Relaxed structures: Pbam PbZrO3(100) on P213 ZrOS(110)

1 cell of PbZrO3(100) on 2 of ZrOS(110), with [001] along [1-10]; the film is strained by −1.5% and −3.3% in the plane and +2.4% along its normal. The learned potential PET-MAD placed the film on the substrate, for up to three pairs of terminations. DFT then relaxed up to 6 Å on each side of the interface, with the rest of the substrate held and the rest of the film rigid, and the same atoms of each slab alone.

The interface (124 O, 28 Pb, 40 S and 68 Zr atoms), relaxed in r2SCAN+rVV10:
260
Lattice="0 8.0724 0 -11.416 0 0 0 0 56" pbc="T T F"
S -6.292 6.307 6.707
S -0.584 6.307 6.707
S -11.142 2.587 7.201
S -5.434 2.587 7.201
O -9.07 5.165 7.479
O -3.362 5.165 7.479
Zr -6.689 0.52 7.726
Zr -0.981 0.52 7.726
O -8.203 1.991 8.019
O -2.495 1.991 8.019
Zr -7.566 4.045 8.038
Zr -1.858 4.045 8.038
O -10.777 8.054 8.748
O -5.069 8.054 8.748
Zr -10.346 5.971 8.75
Zr -4.638 5.971 8.75
O -6.249 4.804 9.416
O -0.541 4.804 9.416
Zr -9.594 1.511 9.453
Zr -3.886 1.511 9.453
S -8.102 7.425 9.505
S -2.394 7.425 9.505
S -9.03 4.021 10.148
S -3.322 4.021 10.148
S -6.206 2.026 10.755
S -0.498 2.026 10.755
O -9.108 1.268 11.469
O -3.4 1.268 11.469
Zr -6.712 4.633 11.462
Zr -1.004 4.633 11.462
S -10.937 6.715 11.465
S -5.229 6.715 11.465
Zr -7.54 0 12.038
Zr -1.832 0 12.038
O -8.022 6.054 12.229
O -2.314 6.054 12.229
O -10.876 4.036 12.72
O -5.168 4.036 12.72
Zr -10.394 2.018 12.912
Zr -4.686 2.018 12.912
O -6.248 0.764 13.484
O -0.54 0.764 13.484
S -8.089 3.367 13.484
S -2.381 3.367 13.484
Zr -9.584 5.482 13.484
Zr -3.876 5.482 13.484
S -9.035 0 14.152
S -3.327 0 14.152
S -6.181 6.054 14.833
S -0.473 6.054 14.833
Zr -6.73 0.572 15.502
Zr -1.022 0.572 15.502
S -10.943 2.687 15.502
S -5.235 2.687 15.502
O -9.102 5.291 15.502
O -3.394 5.291 15.502
Zr -7.54 4.036 16.074
Zr -1.832 4.036 16.074
O -8.022 2.018 16.266
O -2.314 2.018 16.266
O -10.876 0 16.756
O -5.168 0 16.756
Zr -10.394 6.054 16.948
Zr -4.686 6.054 16.948
Zr -9.584 1.446 17.52
Zr -3.876 1.446 17.52
O -6.248 4.8 17.52
O -0.54 4.8 17.52
S -8.089 7.404 17.52
S -2.381 7.404 17.52
S -9.035 4.036 18.189
S -3.327 4.036 18.189
S -6.181 2.018 18.869
S -0.473 2.018 18.869
O -9.102 1.254 19.538
O -3.394 1.254 19.538
Zr -6.73 4.609 19.538
Zr -1.022 4.609 19.538
S -10.943 6.723 19.538
S -5.235 6.723 19.538
Zr -7.54 0 20.11
Zr -1.832 0 20.11
O -8.022 6.054 20.302
O -2.314 6.054 20.302
O -10.876 4.036 20.792
O -5.168 4.036 20.792
Zr -10.396 2.017 20.97
Zr -4.693 2.014 20.964
S -8.075 3.354 21.536
Zr -9.579 5.472 21.512
O -6.245 0.722 21.553
O -0.568 0.8 21.56
S -2.383 3.385 21.563
Zr -3.862 5.477 21.609
S -9.047 0.007 22.259
S -3.345 0.01 22.261
S -0.467 6.141 22.791
S -6.16 6.035 22.98
S -5.201 2.617 23.498
S -10.914 2.685 23.513
O -9.049 5.309 23.486
Zr -6.69 0.459 23.581
Zr -1.065 0.606 23.597
O -3.399 5.327 23.64
Zr -7.486 4.053 24.186
Zr -1.758 4.155 24.162
O -7.894 1.993 24.299
O -2.215 2.105 24.379
Zr -10.339 6.08 24.843
O -11.014 0.063 24.979
O -5.334 8.068 25.086
Zr -4.723 5.994 25.202
Zr -9.512 1.493 25.321
O -0.455 4.974 25.394
Zr -3.941 1.613 25.469
O -6.112 4.481 25.565
S -8.201 7.442 25.739
S -2.597 7.606 25.844
S -9.186 3.99 26.117
S -3.141 4.045 26.352
O -5.187 1.903 27.082
O -5.261 6.113 27.266
Zr -5.53 3.986 27.793
Pb -1.093 5.886 27.863
Zr -5.567 8.032 27.921
Pb -8.729 1.882 28.303
O -7.113 3.618 28.846
O -7.115 0.147 29.02
O -4.267 0.005 29.318
O -4.326 3.96 29.313
O -9.914 3.363 29.437
O -9.954 0.416 29.501
O -1.266 4.474 29.545
O -1.288 7.372 29.529
O -8.399 5.946 30.526
Pb -11.222 1.933 30.673
Zr -2.813 3.942 30.712
Zr -2.774 7.981 30.726
O -8.062 1.916 30.838
Zr -8.481 3.96 30.789
Zr -8.488 7.933 30.823
O -2.416 1.929 30.861
Pb -0.003 5.968 30.939
Pb -5.711 5.965 31.032
Pb -5.75 1.924 31.136
O -3.25 5.961 31.19
O -6.769 4.067 32.023
O -6.783 7.845 32.065
O -9.793 3.808 32.344
O -1.301 4.331 32.343
O -1.289 7.594 32.331
O -9.779 0.039 32.392
O -4.007 0.228 32.451
O -4.01 3.62 32.45
O -5.337 5.959 33.468
Pb -2.778 5.955 33.492
O -5.962 1.926 33.648
Pb -2.842 1.927 33.589
Zr -11.283 3.944 33.759
Zr -11.285 7.983 33.756
Zr -5.576 3.944 33.858
Zr -5.575 7.983 33.861
O -0.254 1.925 33.974
Pb -8.466 1.931 34.097
O -10.939 5.963 34.118
Pb -8.388 5.959 34.055
O -7.132 4.2 35.148
O -7.125 7.714 35.154
O -4.157 0.093 35.316
O -9.872 0.281 35.318
O -9.864 3.568 35.311
O -4.163 3.758 35.316
O -1.193 4.208 35.473
O -1.191 7.725 35.474
Pb -11.267 1.925 36.53
O -8.8 5.96 36.508
O -8.066 1.926 36.647
Pb -11.345 5.972 36.569
Zr -2.742 3.938 36.767
Zr -2.741 7.978 36.77
Zr -8.45 3.941 36.87
Zr -8.45 7.981 36.868
O -2.357 1.925 36.985
Pb -5.56 1.919 37.105
Pb -5.636 5.968 37.067
O -3.093 5.959 37.133
O -6.901 4.207 38.164
O -6.896 7.729 38.161
O -9.863 0.09 38.325
O -4.163 0.287 38.321
O -4.156 3.569 38.327
O -9.87 3.753 38.322
O -1.423 4.196 38.488
O -1.416 7.712 38.482
Pb -2.757 1.93 39.54
O -5.231 5.965 39.514
Pb -2.679 5.952 39.581
O -5.962 1.926 39.668
Zr -11.283 3.944 39.779
Zr -11.285 7.983 39.776
Zr -5.576 3.944 39.878
Zr -5.575 7.983 39.882
O -0.254 1.925 39.994
Pb -8.466 1.931 40.117
O -10.939 5.963 40.139
Pb -8.388 5.959 40.075
O -7.132 4.2 41.168
O -7.125 7.714 41.174
O -4.157 0.093 41.336
O -9.872 0.281 41.338
O -9.864 3.568 41.331
O -4.163 3.758 41.336
O -1.193 4.208 41.493
O -1.191 7.725 41.494
O -8.8 5.96 42.528
Pb -11.267 1.925 42.55
Pb -11.345 5.972 42.589
O -8.066 1.926 42.667
Zr -2.742 3.938 42.787
Zr -2.741 7.978 42.79
Zr -8.45 3.941 42.89
Zr -8.45 7.981 42.888
O -2.357 1.925 43.005
Pb -5.56 1.919 43.125
Pb -5.636 5.968 43.087
O -3.093 5.959 43.153
O -9.938 0.148 44.249
O -4.275 0.26 44.241
O -4.273 3.58 44.241
O -9.94 3.698 44.246
O -7.017 4.257 44.316
O -7.017 7.667 44.315
O -1.531 4.075 44.555
O -1.527 7.844 44.552
O -5.111 5.961 45.404
Pb -2.575 1.925 45.481
Pb -2.624 5.959 45.585
O -5.897 1.924 45.815
Zr -11.249 3.97 45.812
Zr -11.248 7.95 45.817
Pb -8.551 1.924 45.927
O -0.294 1.924 45.883
Zr -5.563 3.94 45.869
O -11.181 5.96 45.881
Zr -5.568 7.981 45.873
Pb -8.383 5.955 46.137
O -9.782 0.417 47.161
O -9.78 3.435 47.157
O -6.953 7.36 47.25
O -6.942 4.562 47.254
O -4.191 4.075 47.445
O -4.203 7.838 47.455
O -1.186 7.987 47.544
O -1.176 3.922 47.551
Pb -10.975 1.931 48.361
Pb -5.885 5.966 48.59
Zr -2.698 3.952 48.688
Zr -2.7 7.959 48.688
O -2.694 1.919 49.257
O -2.789 5.955 49.329

The strained slab of Pbam PbZrO3(100) alone (84 O, 28 Pb and 28 Zr atoms), relaxed in r2SCAN+rVV10:
140
Lattice="0 8.0724 0 -11.416 0 0 0 0 35.84" pbc="T T F"
O -5.506 1.924 6.911
O -5.561 5.962 6.985
Zr -5.577 3.922 7.558
Zr -5.568 8 7.556
Pb -2.406 6.028 7.721
Pb -8.756 1.943 7.785
O -7.08 0.151 8.705
O -7.112 3.702 8.682
O -4.129 4.057 8.835
O -4.071 7.847 8.79
O -1.352 4.595 9.014
O -1.312 7.395 9.041
O -9.86 0.48 9.079
O -9.882 3.388 9.09
Pb -11.358 5.961 10.214
Pb -11.126 1.916 10.348
O -8.381 5.968 10.266
O -2.344 1.94 10.389
Zr -2.721 3.928 10.383
Zr -8.447 3.966 10.44
Zr -8.438 7.971 10.439
Zr -2.716 8.026 10.398
Pb -5.686 5.971 10.627
O -8.026 1.934 10.662
Pb -5.759 1.937 10.768
O -3.2 5.976 10.796
O -6.697 4.1 11.658
O -6.706 7.84 11.671
O -1.216 4.319 11.874
O -1.23 7.628 11.888
O -9.759 0.081 11.994
O -9.746 3.789 12.009
O -3.953 0.275 12.069
O -3.946 3.607 12.072
O -5.241 5.972 13.101
Pb -2.718 5.965 13.078
O -5.931 1.936 13.252
Pb -2.82 1.938 13.307
Zr -11.251 3.954 13.363
Zr -11.254 7.993 13.36
Zr -5.545 3.954 13.462
Zr -5.544 7.993 13.466
O -0.223 1.935 13.578
Pb -8.435 1.941 13.701
O -10.908 5.973 13.723
Pb -8.356 5.968 13.659
O -7.101 4.21 14.753
O -7.094 7.724 14.758
O -4.126 0.103 14.92
O -9.841 0.291 14.922
O -9.833 3.577 14.915
O -4.131 3.767 14.921
O -1.162 4.218 15.077
O -1.16 7.734 15.078
Pb -11.236 1.934 16.135
O -8.768 5.97 16.112
Pb -11.314 5.981 16.173
O -8.035 1.936 16.251
Zr -2.711 3.948 16.371
Zr -2.71 7.987 16.374
Zr -8.419 3.951 16.474
Zr -8.418 7.99 16.472
O -2.326 1.934 16.589
Pb -5.529 1.929 16.709
Pb -5.605 5.978 16.671
O -3.062 5.968 16.737
O -6.869 4.216 17.769
O -6.864 7.738 17.765
O -9.832 0.1 17.93
O -4.132 0.296 17.925
O -4.125 3.578 17.931
O -9.839 3.763 17.926
O -1.392 4.206 18.093
O -1.385 7.722 18.086
Pb -2.726 1.94 19.144
O -5.2 5.974 19.119
Pb -2.647 5.961 19.185
O -5.931 1.936 19.272
Zr -11.251 3.954 19.383
Zr -11.254 7.993 19.38
Zr -5.545 3.954 19.482
Zr -5.544 7.993 19.486
O -0.223 1.935 19.598
Pb -8.435 1.941 19.721
O -10.908 5.973 19.743
Pb -8.356 5.968 19.679
O -7.101 4.21 20.773
O -7.094 7.724 20.779
O -4.126 0.103 20.941
O -9.841 0.291 20.942
O -9.833 3.577 20.935
O -4.131 3.767 20.941
O -1.162 4.218 21.097
O -1.16 7.734 21.098
O -8.768 5.97 22.132
Pb -11.236 1.934 22.155
Pb -11.314 5.981 22.193
O -8.035 1.936 22.271
Zr -2.711 3.948 22.391
Zr -2.71 7.987 22.394
Zr -8.419 3.951 22.494
Zr -8.418 7.99 22.492
O -2.326 1.934 22.609
Pb -5.529 1.929 22.729
Pb -5.605 5.978 22.691
O -3.062 5.968 22.757
O -4.243 0.269 23.845
O -4.242 3.59 23.845
O -9.907 0.157 23.853
O -9.908 3.707 23.851
O -6.986 4.266 23.921
O -6.986 7.676 23.919
O -1.5 4.084 24.159
O -1.496 7.854 24.156
O -5.08 5.971 25.008
Pb -2.544 1.934 25.086
Pb -2.592 5.969 25.189
O -5.866 1.934 25.419
Zr -11.218 3.98 25.416
Zr -11.217 7.959 25.421
Pb -8.52 1.934 25.531
O -0.263 1.934 25.487
Zr -5.532 3.949 25.473
O -11.149 5.969 25.486
Zr -5.537 7.99 25.477
Pb -8.352 5.964 25.741
O -9.751 0.427 26.766
O -9.749 3.444 26.762
O -6.911 4.572 26.859
O -6.921 7.369 26.854
O -4.16 4.085 27.049
O -4.172 7.848 27.059
O -1.155 7.996 27.148
O -1.145 3.932 27.155
Pb -10.944 1.94 27.965
Pb -5.854 5.976 28.194
Zr -2.667 3.961 28.292
Zr -2.669 7.969 28.293
O -2.663 1.928 28.862
O -2.758 5.965 28.933

The interface (124 O, 28 Pb, 40 S and 68 Zr atoms), relaxed in r2SCAN+rVV10:
260
Lattice="0 8.0724 0 -11.416 0 0 0 0 56" pbc="T T F"
S -6.292 6.307 6.718
S -0.584 6.307 6.718
S -11.142 2.587 7.212
S -5.434 2.587 7.212
O -9.07 5.165 7.49
O -3.362 5.165 7.49
Zr -6.689 0.52 7.737
Zr -0.981 0.52 7.737
O -8.203 1.991 8.03
O -2.495 1.991 8.03
Zr -7.566 4.045 8.05
Zr -1.858 4.045 8.05
Zr -10.346 5.971 8.761
Zr -4.638 5.971 8.761
O -10.777 8.054 8.759
O -5.069 8.054 8.759
O -6.249 4.804 9.427
O -0.541 4.804 9.427
Zr -9.594 1.511 9.464
Zr -3.886 1.511 9.464
S -8.102 7.425 9.516
S -2.394 7.425 9.516
S -9.03 4.021 10.159
S -3.322 4.021 10.159
S -6.206 2.026 10.766
S -0.498 2.026 10.766
O -9.108 1.268 11.48
O -3.4 1.268 11.48
Zr -6.712 4.633 11.473
Zr -1.004 4.633 11.473
S -10.937 6.715 11.476
S -5.229 6.715 11.476
Zr -7.54 0 12.049
Zr -1.832 0 12.049
O -8.022 6.054 12.241
O -2.314 6.054 12.241
O -10.876 4.036 12.731
O -5.168 4.036 12.731
Zr -10.394 2.018 12.923
Zr -4.686 2.018 12.923
O -6.248 0.764 13.495
O -0.54 0.764 13.495
S -8.089 3.367 13.495
S -2.381 3.367 13.495
Zr -9.584 5.482 13.495
Zr -3.876 5.482 13.495
S -9.035 0 14.164
S -3.327 0 14.164
S -6.181 6.054 14.844
S -0.473 6.054 14.844
Zr -6.73 0.572 15.513
Zr -1.022 0.572 15.513
S -10.943 2.687 15.513
S -5.235 2.687 15.513
O -9.102 5.291 15.513
O -3.394 5.291 15.513
Zr -7.54 4.036 16.085
Zr -1.832 4.036 16.085
O -8.022 2.018 16.277
O -2.314 2.018 16.277
O -10.876 0 16.767
O -5.168 0 16.767
Zr -10.394 6.054 16.959
Zr -4.686 6.054 16.959
Zr -9.584 1.446 17.531
Zr -3.876 1.446 17.531
O -6.248 4.8 17.531
O -0.54 4.8 17.531
S -8.089 7.404 17.531
S -2.381 7.404 17.531
S -9.035 4.036 18.2
S -3.327 4.036 18.2
S -6.181 2.018 18.88
S -0.473 2.018 18.88
O -9.102 1.254 19.549
O -3.394 1.254 19.549
Zr -6.73 4.609 19.549
Zr -1.022 4.609 19.549
S -10.943 6.723 19.549
S -5.235 6.723 19.549
Zr -7.54 0 20.121
Zr -1.832 0 20.121
O -8.022 6.054 20.313
O -2.314 6.054 20.313
O -10.876 4.036 20.803
O -5.168 4.036 20.803
Zr -10.401 2.018 20.982
Zr -4.689 2.016 20.969
O -6.248 0.723 21.555
O -0.561 0.786 21.569
S -8.086 3.36 21.568
S -2.372 3.383 21.555
Zr -9.565 5.463 21.577
Zr -3.871 5.481 21.581
S -3.351 0.024 22.257
S -9.052 8.052 22.272
S -0.427 6.135 22.853
S -6.221 6.019 22.962
S -5.245 2.639 23.488
S -10.89 2.672 23.54
Zr -6.713 0.455 23.568
Zr -1.056 0.597 23.607
O -9.101 5.268 23.623
O -3.391 5.337 23.561
Zr -1.716 4.188 24.139
O -7.93 1.949 24.277
Zr -7.539 4.001 24.251
O -2.187 2.131 24.354
O -11.023 0.041 25.016
Zr -10.379 6.076 24.994
O -5.354 0.017 25.062
Zr -4.753 6.011 25.094
Zr -9.507 1.456 25.373
Zr -3.93 1.604 25.381
O -0.48 4.985 25.526
O -6.177 4.517 25.578
S -2.575 7.559 25.639
S -8.213 7.449 25.883
S -3.253 4.073 26.114
S -9.16 3.715 26.33
O -5.109 1.938 27.059
O -5.184 6.154 27.167
Zr -5.45 4.065 27.743
Zr -5.439 8.061 27.88
Pb -2.183 1.754 28.22
Pb -2.088 5.694 28.164
O -3.865 8.026 28.946
O -3.986 4.232 29.007
O -1.261 3.706 29.131
O -6.834 3.945 29.064
O -6.681 0.167 29.31
O -1.094 0.205 29.311
O -9.637 7.689 29.332
O -9.898 4.33 29.694
Pb -10.975 2.449 30.395
Pb -10.921 6.324 30.42
O -2.893 1.975 30.51
O -2.491 6.008 30.505
Zr -8.265 0.038 30.629
Zr -8.175 4.103 30.625
Zr -2.536 3.97 30.83
Zr -2.456 8.039 30.836
O -8.572 2.066 30.905
Pb -5.279 6.042 31.027
Pb -5.392 1.93 31.125
O -7.815 6.08 31.087
O -4.172 7.929 32.005
O -4.068 4.187 32.109
O -1.035 3.763 32.166
O -6.872 0.379 32.323
O -6.806 3.706 32.258
O -9.672 7.721 32.28
O -1.234 0.149 32.399
O -9.509 4.272 32.476
Pb -8.196 2.103 33.444
Pb -8.275 6.074 33.441
O -5.646 6.054 33.414
O -5.009 2.015 33.603
Zr -11.102 0 33.712
Zr -11.104 4.033 33.714
Zr -5.396 0 33.817
Zr -5.395 4.034 33.813
O -10.717 2.014 33.93
Pb -2.583 6.048 34.01
Pb -2.505 2.021 34.053
O -0.032 6.053 34.074
O -3.839 4.289 35.104
O -3.846 7.804 35.11
O -6.814 0.182 35.272
O -1.099 0.37 35.273
O -1.107 3.657 35.267
O -6.808 3.847 35.272
O -9.778 4.297 35.429
O -9.78 7.814 35.429
Pb -11.12 2.014 36.486
O -2.171 6.049 36.463
Pb -11.042 6.061 36.525
O -2.905 2.015 36.603
Zr -8.229 4.028 36.723
Zr -8.23 8.067 36.725
Zr -2.521 4.03 36.825
Zr -2.521 8.07 36.823
O -8.614 2.014 36.94
Pb -5.335 6.058 37.023
Pb -5.411 2.008 37.061
O -7.878 6.048 37.089
O -4.07 4.296 38.12
O -4.076 7.818 38.117
O -1.108 0.179 38.281
O -6.808 0.376 38.276
O -6.815 3.658 38.282
O -1.101 3.842 38.277
O -9.548 4.285 38.444
O -9.555 7.801 38.437
Pb -8.214 2.019 39.495
Pb -8.293 6.041 39.537
O -5.74 6.054 39.47
O -5.009 2.015 39.623
Zr -11.102 0 39.731
Zr -11.104 4.033 39.734
Zr -5.396 0 39.837
Zr -5.395 4.034 39.833
O -10.717 2.014 39.95
Pb -2.583 6.048 40.03
Pb -2.505 2.021 40.073
O -0.032 6.053 40.094
O -3.839 4.289 41.124
O -3.846 7.804 41.13
O -6.814 0.182 41.292
O -1.099 0.37 41.293
O -1.107 3.657 41.286
O -6.808 3.847 41.292
O -9.778 4.297 41.449
O -9.78 7.814 41.45
Pb -11.12 2.014 42.506
O -2.171 6.049 42.483
Pb -11.042 6.061 42.545
O -2.905 2.015 42.623
Zr -8.229 4.028 42.743
Zr -8.23 8.067 42.745
Zr -2.521 4.03 42.845
Zr -2.521 8.07 42.843
O -8.614 2.014 42.96
Pb -5.335 6.058 43.043
Pb -5.411 2.008 43.081
O -7.878 6.048 43.109
O -4.053 4.331 44.118
O -4.043 7.766 44.128
O -6.781 0.358 44.241
O -6.782 3.659 44.239
O -1.066 0.195 44.284
O -1.071 3.825 44.294
O -9.518 4.24 44.509
O -9.522 7.856 44.504
Pb -8.161 2.012 45.435
O -5.742 6.05 45.43
Pb -8.267 6.052 45.503
O -5.03 2.014 45.582
Zr -11.155 0.045 45.751
Zr -11.15 3.989 45.755
Zr -5.336 4.048 45.847
Zr -5.322 8.053 45.857
O -10.601 2.014 46.051
O -11.227 6.051 46.179
Pb -2.669 6.054 46.252
Pb -2.641 2.048 46.434
O -3.783 4.242 47.024
O -3.794 7.822 47.047
O -6.846 0.077 47.246
O -6.856 3.963 47.24
O -0.955 0.381 47.39
O -0.969 3.616 47.378
O -9.753 4.253 47.707
O -9.735 7.844 47.698
Pb -11.088 6.075 48.418
Pb -11.239 2.011 48.453
Zr -8.089 4.048 48.678
Zr -8.078 8.058 48.681
O -8.208 2.015 49.237
O -8.086 6.051 49.329

The strained slab of Pbam PbZrO3(100) alone (84 O, 28 Pb and 28 Zr atoms), relaxed in r2SCAN+rVV10:
140
Lattice="0 8.0724 0 -11.416 0 0 0 0 35.84" pbc="T T F"
O -5.427 2.016 6.931
O -5.59 6.055 6.876
Zr -5.512 4.05 7.511
Zr -5.587 8.063 7.488
Pb -2.409 2.008 7.744
Pb -2.409 6.298 7.774
O -3.879 4.187 8.509
O -3.939 7.871 8.475
O -1.331 0.138 8.713
O -1.22 3.624 8.776
O -6.732 0.123 8.999
O -6.761 3.946 8.956
O -9.742 7.706 9.084
O -9.891 4.259 9.284
Pb -11.003 2.335 9.862
O -2.476 6.052 10.024
Pb -10.952 6.18 10.039
O -2.958 1.992 10.06
Zr -8.303 0.017 10.323
Zr -2.499 4.014 10.386
Zr -8.235 4.081 10.364
Zr -2.473 0.048 10.455
O -8.614 2.041 10.63
Pb -5.337 6.061 10.65
Pb -5.435 1.992 10.752
O -7.829 6.068 10.774
O -4.14 7.917 11.63
O -4.084 4.168 11.666
O -1.058 3.776 11.787
O -1.173 0.183 11.934
O -6.872 0.366 11.981
O -6.839 3.67 11.955
O -9.631 7.703 12.009
O -9.537 4.344 12.12
O -5.626 6.05 13.043
Pb -8.198 2.041 13.128
Pb -8.28 6.078 13.141
O -5.014 2.015 13.233
Zr -11.108 0 13.342
Zr -11.11 4.033 13.345
Zr -5.402 0 13.447
Zr -5.401 4.033 13.444
O -10.723 2.014 13.56
Pb -2.589 6.047 13.64
Pb -2.511 2.02 13.683
O -0.038 6.052 13.704
O -3.845 4.289 14.734
O -3.852 7.803 14.74
O -6.82 0.182 14.902
O -1.105 0.37 14.904
O -1.113 3.656 14.897
O -6.814 3.846 14.902
O -9.784 4.297 15.059
O -9.786 7.813 15.06
Pb -11.125 2.013 16.116
O -2.177 6.049 16.093
O -2.911 2.015 16.233
Pb -11.047 6.06 16.155
Zr -8.234 4.027 16.353
Zr -8.236 8.066 16.356
Zr -2.527 4.03 16.456
Zr -2.527 8.069 16.453
O -8.619 2.013 16.571
Pb -5.417 2.008 16.691
O -7.884 6.047 16.719
Pb -5.34 6.057 16.653
O -4.081 7.818 17.747
O -4.076 4.295 17.75
O -1.114 0.179 17.911
O -6.814 0.376 17.907
O -6.82 3.657 17.912
O -1.106 3.842 17.907
O -9.554 4.285 18.074
O -9.561 7.801 18.068
Pb -8.22 2.019 19.125
O -5.746 6.053 19.1
Pb -8.298 6.04 19.167
O -5.014 2.015 19.253
Zr -11.108 0 19.362
Zr -11.11 4.033 19.365
Zr -5.402 0 19.467
Zr -5.401 4.033 19.464
O -10.723 2.014 19.58
Pb -2.511 2.02 19.703
Pb -2.589 6.047 19.66
O -0.038 6.052 19.724
O -3.845 4.289 20.754
O -3.852 7.803 20.76
O -6.82 0.182 20.922
O -1.105 0.37 20.924
O -1.113 3.656 20.917
O -6.814 3.846 20.922
O -9.784 4.297 21.079
O -9.786 7.813 21.08
Pb -11.125 2.013 22.136
O -2.177 6.049 22.113
Pb -11.047 6.06 22.175
O -2.911 2.015 22.253
Zr -8.234 4.027 22.373
Zr -8.236 8.066 22.376
Zr -2.527 4.03 22.476
Zr -2.527 8.069 22.474
O -8.619 2.013 22.591
Pb -5.417 2.008 22.711
O -7.884 6.047 22.739
Pb -5.34 6.057 22.673
O -4.059 4.331 23.748
O -4.049 7.766 23.758
O -1.072 0.194 23.914
O -6.787 0.357 23.872
O -6.787 3.658 23.869
O -1.077 3.825 23.924
O -9.524 4.239 24.139
O -9.528 7.856 24.134
Pb -8.167 2.012 25.065
O -5.748 6.05 25.06
Pb -8.272 6.052 25.133
O -5.036 2.013 25.212
Zr -11.161 0.044 25.381
Zr -11.156 3.989 25.385
Zr -5.341 4.048 25.477
Zr -5.328 8.053 25.488
O -10.606 2.014 25.681
O -11.233 6.05 25.809
Pb -2.674 6.053 25.882
Pb -2.647 2.048 26.064
O -3.788 4.242 26.655
O -3.8 7.821 26.677
O -6.852 0.077 26.877
O -6.862 3.962 26.87
O -0.961 0.38 27.02
O -0.975 3.615 27.009
O -9.759 4.253 27.337
O -9.741 7.843 27.328
Pb -11.094 6.075 28.048
Pb -11.245 2.011 28.083
Zr -8.095 4.047 28.308
Zr -8.084 8.058 28.311
O -8.214 2.015 28.867
O -8.092 6.05 28.96
